Relaxed surfaces of MgFe2AlN4 (I-4)

Miller indices refer to the conventional cell with roughly a = 4.4 Å, c = 8.9 Å. A slab's termination, or an adsorbate's site, needn't be the most stable one. Unless it was free, the lattice is the bulk crystal's, which may come from another functional.

A (112) slab (4 Al, 8 Fe, 4 Mg and 16 N atoms, net moment 0.2 μB), relaxed in r2SCAN with the first 16 atoms held:
32
Lattice="5.4874 0 0 0 6.2821 0 0 0 22.7737" pbc="T T F"
N 0.142 3.167 9.736
N 2.741 1.434 9.769
N 2.711 4.848 9.812
N 5.474 6.256 9.959
Fe 3.689 0 10.463
Fe 0.946 1.571 10.463
Mg 3.689 3.141 10.463
Al 0.946 4.712 10.463
N 3.831 0.026 12.311
N 0.943 4.575 12.344
N 0.913 1.707 12.387
N 3.676 3.115 12.534
Mg 1.891 0 13.038
Al 4.635 1.571 13.038
Fe 1.891 3.141 13.038
Fe 4.635 4.712 13.038
N 2.078 6.188 7.39
N 4.618 1.768 7.45
N 1.853 3.259 7.533
N 4.373 4.511 7.563
Mg 0.039 6.261 7.828
Al 2.815 1.604 7.899
Fe 0.02 3.155 7.932
Fe 2.733 4.734 7.969
N 4.607 1.514 14.931
N 4.606 4.763 15.049
N 1.97 3.17 15.085
N 1.907 6.218 15.191
Al 2.845 4.706 15.323
Fe 0.073 0.024 15.41
Fe 2.821 1.545 15.399
Mg 0.074 3.122 15.546

A (110) slab (4 Al, 8 Fe, 4 Mg and 16 N atoms, net moment 3.7 μB), relaxed in r2SCAN with the first 16 atoms held:
32
Lattice="5.4874 0 0 -1.8915 5.1511 0 0 0 25.4758" pbc="T T F"
N 2.776 1.925 10.301
Fe 2.744 0 10.437
Al -0.946 2.576 10.437
N -0.943 4.457 10.573
Fe 0 0 12.008
N -0.142 1.848 11.982
Mg 1.798 2.576 12.008
N 1.812 4.647 12.034
N -0.913 4.5 13.442
Al 2.744 0 13.578
Fe -0.946 2.576 13.578
N 2.746 1.882 13.714
Mg 0 0 15.149
Fe 1.798 2.576 15.149
N 1.656 4.424 15.123
N 0.014 2.072 15.175
N -0.829 4.344 7.215
N 2.813 1.813 7.289
Al 2.608 0.035 7.547
Fe 4.383 2.635 7.489
N -0.038 2.06 8.831
Fe 1.844 2.565 8.778
Mg -1.888 5.142 8.837
N 1.723 4.435 8.853
N 2.776 1.898 16.632
Al 4.536 2.538 16.746
Fe 0.89 5.136 16.757
N -0.932 4.423 16.896
Fe 5.309 0.079 17.997
N -0.086 1.755 18.216
Mg 1.749 2.542 18.271
N 1.918 4.545 18.283

A (102) slab (7 Al, 14 Fe, 7 Mg and 28 N atoms, net moment 0.8 μB), relaxed in r2SCAN with the first 24 atoms held:
56
Lattice="4.4421 0 0 0 12.6455 0 0 0 24.0101" pbc="T T F"
N 1.188 3.308 10.321
N 0.996 0.191 10.417
Fe 2.221 1.682 10.438
Fe 2.221 4.844 10.438
Al 2.221 8.005 10.438
Mg 2.221 11.166 10.438
N 1.225 6.405 10.528
N 1.033 9.47 10.484
N 3.409 8.07 11.902
Al 0 0.122 12.018
Mg 0 3.283 12.018
N 3.217 4.954 11.998
Fe 0 6.445 12.018
Fe 0 9.606 12.018
N 3.254 1.587 12.065
N 3.446 11.167 12.108
N 1.188 0.187 13.482
Fe 2.221 1.723 13.599
Al 2.221 4.884 13.599
N 1.033 6.349 13.645
Mg 2.221 8.045 13.599
N 0.996 9.716 13.578
Fe 2.221 11.207 13.599
N 1.225 3.284 13.689
N 1.498 6.339 7.189
N 1.173 0.02 7.328
Mg 2.224 1.687 7.308
N 1.182 3.412 7.32
N 1.257 9.515 7.341
Fe 2.129 7.994 7.454
Fe 2.085 4.804 7.588
Al 2.061 11.139 7.552
N 3.448 11.152 8.741
Fe 0.072 0.137 8.814
Al 0.062 3.244 8.837
N 3.326 4.711 8.807
Mg 0.063 6.381 8.781
N 3.259 8.044 8.84
Fe 0.025 9.555 8.831
N 3.479 1.674 8.918
N 3.412 4.948 15.106
Mg 0.016 0.163 15.225
N 3.29 1.835 15.161
Fe 0.036 3.357 15.24
Fe 0.05 6.458 15.219
Al 4.411 9.619 15.168
N 3.298 11.119 15.234
N 3.37 8.068 15.309
Al 2.046 1.812 16.512
Fe 2.041 8.073 16.524
N 1.218 9.648 16.587
Fe 2.129 11.183 16.586
Mg 2.174 4.867 16.737
N 1.186 6.606 16.714
N 1.456 0.119 16.776
N 1.058 3.253 16.832

A (123) slab (7 Al, 14 Fe, 7 Mg and 28 N atoms, net moment 2.6 μB), relaxed in r2SCAN with the first 22 atoms held:
56
Lattice="5.4874 0 0 -1.798 9.7687 0 0 0 26.1331" pbc="T T F"
Al -0.852 5.903 10.887
N -0.048 7.584 11.181
Fe 1.891 4.388 11.301
N 2.869 5.943 11.55
Fe 4.635 2.873 11.715
N 0.107 4.546 11.78
Mg 1.891 1.358 12.129
N 2.84 3.187 12.348
Al 2.837 9.612 12.543
N -0.048 1.525 12.837
Fe 0.094 8.097 12.957
N 1.072 9.652 13.207
Fe 2.837 6.582 13.371
N 3.797 8.255 13.436
Mg 0.094 5.067 13.785
N 1.042 6.896 14.004
Al 2.837 3.552 14.199
N 3.641 5.234 14.493
Fe 0.094 2.037 14.613
N 1.072 3.592 14.863
Fe 2.837 0.522 15.027
N 3.797 2.195 15.092
Mg 5.426 0.078 7.276
N 3.56 0.352 7.633
Al 0.991 8.511 7.812
N -0.787 8.455 8.079
Fe 3.725 6.846 8.183
N 1.875 7.019 8.347
Fe 0.983 5.391 8.617
Mg 3.721 3.758 8.858
N -0.823 5.495 9.029
N 1.814 3.861 9.321
Fe 3.686 0.699 9.572
Al 0.96 2.315 9.622
N 4.662 2.306 9.816
N 1.861 0.845 10.141
Fe -0.894 8.941 10.054
Mg 1.901 7.424 10.491
N 2.836 9.234 10.686
Mg 3.774 8.76 15.418
N 1.048 0.8 15.625
Al 1.026 7.204 15.887
N 1.845 8.874 16.142
Fe 3.763 5.691 16.273
N -0.738 7.282 16.545
Fe 1.031 4.163 16.632
N 1.91 5.678 16.666
N -0.583 4.445 17.015
Mg 3.735 2.735 17.142
Al 0.997 1.196 17.476
N 1.722 2.934 17.562
N 4.66 1.107 17.928
Fe 1.94 9.454 17.89
Fe -0.927 8.087 18.187
N 0.22 9.574 18.31
N 2.818 8.318 18.662
